Relaxed structures from a DFT study of Hf(NH3)Br3 adsorbed on Hf/N-terminated HfN(100)

They can include metastable forms and reference structures, such as a clean host or a free molecule. Learned potentials proposed many of the starting structures, and made any amorphous part.

A slab (Br3H3Hf41N41), relaxed in rev-vdW-DF2 with the first 40 atoms held:
88
Lattice="10.1277 0 0 0 10.1277 0 0 0 25" pbc="T T F"
N 0.01 0 6
Hf 5.074 0 6
N 3.048 1.013 6
Hf 8.112 1.013 6
Hf 1.023 2.026 6
N 6.087 2.026 6
Hf 4.061 3.038 6
N 9.125 3.038 6
N 2.035 4.051 6
Hf 7.099 4.051 6
Hf 0.01 5.064 6
N 5.074 5.064 6
Hf 3.048 6.077 6
N 8.112 6.077 6
N 1.023 7.089 6
Hf 6.087 7.089 6
N 4.061 8.102 6
Hf 9.125 8.102 6
Hf 2.035 9.115 6
N 7.099 9.115 6
Hf 0.01 0 8.265
N 5.074 0 8.265
Hf 3.048 1.013 8.265
N 8.112 1.013 8.265
N 1.023 2.026 8.265
Hf 6.087 2.026 8.265
N 4.061 3.038 8.265
Hf 9.125 3.038 8.265
Hf 2.035 4.051 8.265
N 7.099 4.051 8.265
N 0.01 5.064 8.265
Hf 5.074 5.064 8.265
N 3.048 6.077 8.265
Hf 8.112 6.077 8.265
Hf 1.023 7.089 8.265
N 6.087 7.089 8.265
Hf 4.061 8.102 8.265
N 9.125 8.102 8.265
N 2.035 9.115 8.265
Hf 7.099 9.115 8.265
Hf 8.12 1.026 10.512
Hf 1.014 2.057 10.521
Hf 4.045 3.05 10.514
Hf 7.126 4.063 10.521
Hf 3.02 6.07 10.522
Hf 6.096 7.082 10.515
Hf 9.128 8.072 10.519
Hf 2.028 9.102 10.517
Hf 5.074 10.124 10.519
N 0.01 0.003 10.563
N 3.043 1.011 10.559
N 6.082 2.031 10.557
N 9.125 3.04 10.567
N 2.036 4.056 10.569
N 5.073 5.064 10.57
N 8.118 6.071 10.585
N 1.018 7.09 10.569
N 4.058 8.094 10.557
N 7.107 9.116 10.566
Hf 0.009 5.064 10.665
Hf 0.009 0 12.696
Hf 3.055 1.011 12.697
Hf 6.081 2.021 12.695
Hf 5.068 5.065 12.712
Hf 4.067 8.109 12.698
Hf 7.088 9.121 12.709
N 5.07 0.002 12.846
N 8.099 0.985 12.783
N 1.028 2.001 12.794
N 4.085 3.028 12.794
Hf 9.096 3.014 12.826
Hf 2.071 4.033 12.824
N 7.058 4.036 12.778
N 3.068 6.09 12.794
Hf 8.061 6.102 12.845
Hf 1.027 7.127 12.828
N 6.068 7.096 12.848
N 9.109 8.145 12.777
N 2.046 9.146 12.786
N 0.025 5.057 12.885
Hf 9.961 5.151 15.049
Br 8.844 2.782 15.582
Br 2.259 3.947 15.569
Br 1.048 7.471 15.584
H 8.459 6.799 16.813
H 7.778 5.296 16.89
N 8.671 5.8 16.903
H 9.107 5.649 17.824

A slab (Br3H3Hf41N41), relaxed in rev-vdW-DF2 with the first 40 atoms held:
88
Lattice="10.1277 0 0 0 10.1277 0 0 0 25" pbc="T T F"
N 0.01 0 6
Hf 5.074 0 6
N 3.048 1.013 6
Hf 8.112 1.013 6
Hf 1.023 2.026 6
N 6.087 2.026 6
Hf 4.061 3.038 6
N 9.125 3.038 6
N 2.035 4.051 6
Hf 7.099 4.051 6
Hf 0.01 5.064 6
N 5.074 5.064 6
Hf 3.048 6.077 6
N 8.112 6.077 6
N 1.023 7.089 6
Hf 6.087 7.089 6
N 4.061 8.102 6
Hf 9.125 8.102 6
Hf 2.035 9.115 6
N 7.099 9.115 6
Hf 0.01 0 8.265
N 5.074 0 8.265
Hf 3.048 1.013 8.265
N 8.112 1.013 8.265
N 1.023 2.026 8.265
Hf 6.087 2.026 8.265
N 4.061 3.038 8.265
Hf 9.125 3.038 8.265
Hf 2.035 4.051 8.265
N 7.099 4.051 8.265
N 0.01 5.064 8.265
Hf 5.074 5.064 8.265
N 3.048 6.077 8.265
Hf 8.112 6.077 8.265
Hf 1.023 7.089 8.265
N 6.087 7.089 8.265
Hf 4.061 8.102 8.265
N 9.125 8.102 8.265
N 2.035 9.115 8.265
Hf 7.099 9.115 8.265
Hf 8.121 1.005 10.515
Hf 1.026 1.995 10.519
Hf 4.053 3.026 10.517
Hf 7.1 4.048 10.519
Hf 0.018 5.077 10.512
Hf 3.04 6.108 10.522
Hf 6.071 7.101 10.514
Hf 9.152 8.114 10.521
Hf 5.045 10.121 10.522
N 3.044 1.014 10.568
N 6.084 2.018 10.557
N 9.133 3.04 10.566
N 2.035 4.054 10.563
N 5.068 5.062 10.559
N 8.108 6.083 10.557
N 1.023 7.091 10.567
N 4.061 8.107 10.569
N 7.098 9.115 10.57
N 0.016 10.122 10.585
Hf 2.035 9.115 10.666
Hf 6.093 2.033 12.698
Hf 9.113 3.045 12.709
Hf 2.034 4.051 12.696
Hf 5.081 5.062 12.697
Hf 8.106 6.072 12.695
Hf 7.094 9.116 12.712
N 5.093 0.013 12.794
Hf 10.087 0.025 12.845
N 8.094 1.019 12.848
Hf 3.053 1.05 12.828
N 1.007 2.068 12.777
N 4.072 3.07 12.786
N 7.096 4.053 12.846
N 10.124 5.036 12.783
N 3.054 6.052 12.794
Hf 0.994 7.065 12.826
N 6.11 7.079 12.794
Hf 4.096 8.084 12.824
N 9.083 8.087 12.778
N 2.051 9.108 12.885
Hf 1.858 9.201 15.049
Br 3.074 1.393 15.584
Br 0.74 6.832 15.583
Br 4.284 7.999 15.569
H 9.77 9.385 16.83
H 0.396 0.726 16.859
N 0.557 9.842 16.899
H 0.953 9.62 17.823

A slab (Br3H3Hf41N41), relaxed in rev-vdW-DF2 with the first 40 atoms held:
88
Lattice="10.1277 0 0 0 10.1277 0 0 0 25" pbc="T T F"
N 0.01 0 6
Hf 5.074 0 6
N 3.048 1.013 6
Hf 8.112 1.013 6
Hf 1.023 2.026 6
N 6.087 2.026 6
Hf 4.061 3.038 6
N 9.125 3.038 6
N 2.035 4.051 6
Hf 7.099 4.051 6
Hf 0.01 5.064 6
N 5.074 5.064 6
Hf 3.048 6.077 6
N 8.112 6.077 6
N 1.023 7.089 6
Hf 6.087 7.089 6
N 4.061 8.102 6
Hf 9.125 8.102 6
Hf 2.035 9.115 6
N 7.099 9.115 6
Hf 0.01 0 8.265
N 5.074 0 8.265
Hf 3.048 1.013 8.265
N 8.112 1.013 8.265
N 1.023 2.026 8.265
Hf 6.087 2.026 8.265
N 4.061 3.038 8.265
Hf 9.125 3.038 8.265
Hf 2.035 4.051 8.265
N 7.099 4.051 8.265
N 0.01 5.064 8.265
Hf 5.074 5.064 8.265
N 3.048 6.077 8.265
Hf 8.112 6.077 8.265
Hf 1.023 7.089 8.265
N 6.087 7.089 8.265
Hf 4.061 8.102 8.265
N 9.125 8.102 8.265
N 2.035 9.115 8.265
Hf 7.099 9.115 8.265
Hf 8.12 1.026 10.512
Hf 1.014 2.057 10.522
Hf 4.045 3.05 10.514
Hf 7.126 4.063 10.521
Hf 3.02 6.07 10.522
Hf 6.096 7.082 10.515
Hf 9.128 8.072 10.519
Hf 2.028 9.102 10.517
Hf 5.074 10.124 10.519
N 0.01 0.003 10.563
N 3.043 1.011 10.559
N 6.082 2.031 10.557
N 9.125 3.04 10.567
N 2.036 4.056 10.569
N 5.073 5.064 10.57
N 8.118 6.071 10.585
N 1.018 7.09 10.569
N 4.058 8.094 10.557
N 7.107 9.116 10.566
Hf 0.01 5.064 10.666
Hf 0.009 0 12.696
Hf 3.055 1.011 12.697
Hf 6.081 2.021 12.695
Hf 5.068 5.064 12.712
Hf 4.067 8.109 12.698
Hf 7.088 9.121 12.709
N 5.07 0.002 12.846
N 8.099 0.985 12.783
N 1.028 2.001 12.794
N 4.085 3.028 12.794
Hf 9.096 3.014 12.826
Hf 2.071 4.033 12.824
N 7.058 4.036 12.778
N 3.068 6.09 12.794
Hf 8.061 6.102 12.845
Hf 1.027 7.127 12.828
N 6.068 7.096 12.848
N 9.109 8.145 12.777
N 2.046 9.146 12.786
N 0.025 5.057 12.885
Hf 9.96 5.151 15.049
Br 8.841 2.783 15.583
Br 2.259 3.947 15.569
Br 1.05 7.469 15.584
H 8.484 6.804 16.841
H 7.76 5.32 16.858
N 8.666 5.797 16.902
H 9.082 5.606 17.825

A slab (Br3H3Hf41N41), relaxed in rev-vdW-DF2 with the first 40 atoms held:
88
Lattice="10.1277 0 0 0 10.1277 0 0 0 25" pbc="T T F"
N 0.01 0 6
Hf 5.074 0 6
N 3.048 1.013 6
Hf 8.112 1.013 6
Hf 1.023 2.026 6
N 6.087 2.026 6
Hf 4.061 3.038 6
N 9.125 3.038 6
N 2.035 4.051 6
Hf 7.099 4.051 6
Hf 0.01 5.064 6
N 5.074 5.064 6
Hf 3.048 6.077 6
N 8.112 6.077 6
N 1.023 7.089 6
Hf 6.087 7.089 6
N 4.061 8.102 6
Hf 9.125 8.102 6
Hf 2.035 9.115 6
N 7.099 9.115 6
Hf 0.01 0 8.265
N 5.074 0 8.265
Hf 3.048 1.013 8.265
N 8.112 1.013 8.265
N 1.023 2.026 8.265
Hf 6.087 2.026 8.265
N 4.061 3.038 8.265
Hf 9.125 3.038 8.265
Hf 2.035 4.051 8.265
N 7.099 4.051 8.265
N 0.01 5.064 8.265
Hf 5.074 5.064 8.265
N 3.048 6.077 8.265
Hf 8.112 6.077 8.265
Hf 1.023 7.089 8.265
N 6.087 7.089 8.265
Hf 4.061 8.102 8.265
N 9.125 8.102 8.265
N 2.035 9.115 8.265
Hf 7.099 9.115 8.265
Hf 5.101 0.012 10.521
Hf 0.994 2.019 10.522
Hf 4.07 3.031 10.515
Hf 7.102 4.021 10.519
Hf 0.002 5.051 10.517
Hf 3.049 6.073 10.519
Hf 6.095 7.103 10.512
Hf 9.116 8.134 10.522
Hf 2.02 9.126 10.514
N 0.01 0.005 10.569
N 3.047 1.012 10.57
N 6.093 2.02 10.585
N 9.12 3.039 10.569
N 2.032 4.043 10.557
N 5.082 5.065 10.566
N 8.112 6.08 10.563
N 1.017 7.088 10.559
N 4.057 8.108 10.557
N 7.099 9.117 10.567
Hf 8.112 1.013 10.666
Hf 3.042 1.014 12.712
Hf 2.042 4.058 12.698
Hf 5.062 5.07 12.709
Hf 8.111 6.077 12.696
Hf 1.03 7.088 12.697
Hf 4.055 8.098 12.695
N 1.042 2.038 12.794
Hf 6.036 2.051 12.845
N 4.043 3.045 12.848
Hf 9.129 3.076 12.828
N 7.084 4.094 12.777
N 0.021 5.095 12.786
N 3.045 6.078 12.847
N 6.073 7.062 12.783
N 9.131 8.078 12.794
N 2.059 9.104 12.794
Hf 7.071 9.091 12.826
Hf 0.045 10.109 12.824
N 5.032 10.113 12.778
N 8.127 1.006 12.885
Hf 7.934 1.099 15.049
Br 9.151 3.418 15.584
Br 6.817 8.858 15.582
Br 0.233 10.025 15.569
H 6.441 2.75 16.823
H 5.74 1.255 16.873
N 6.639 1.747 16.901
H 7.065 1.579 17.824
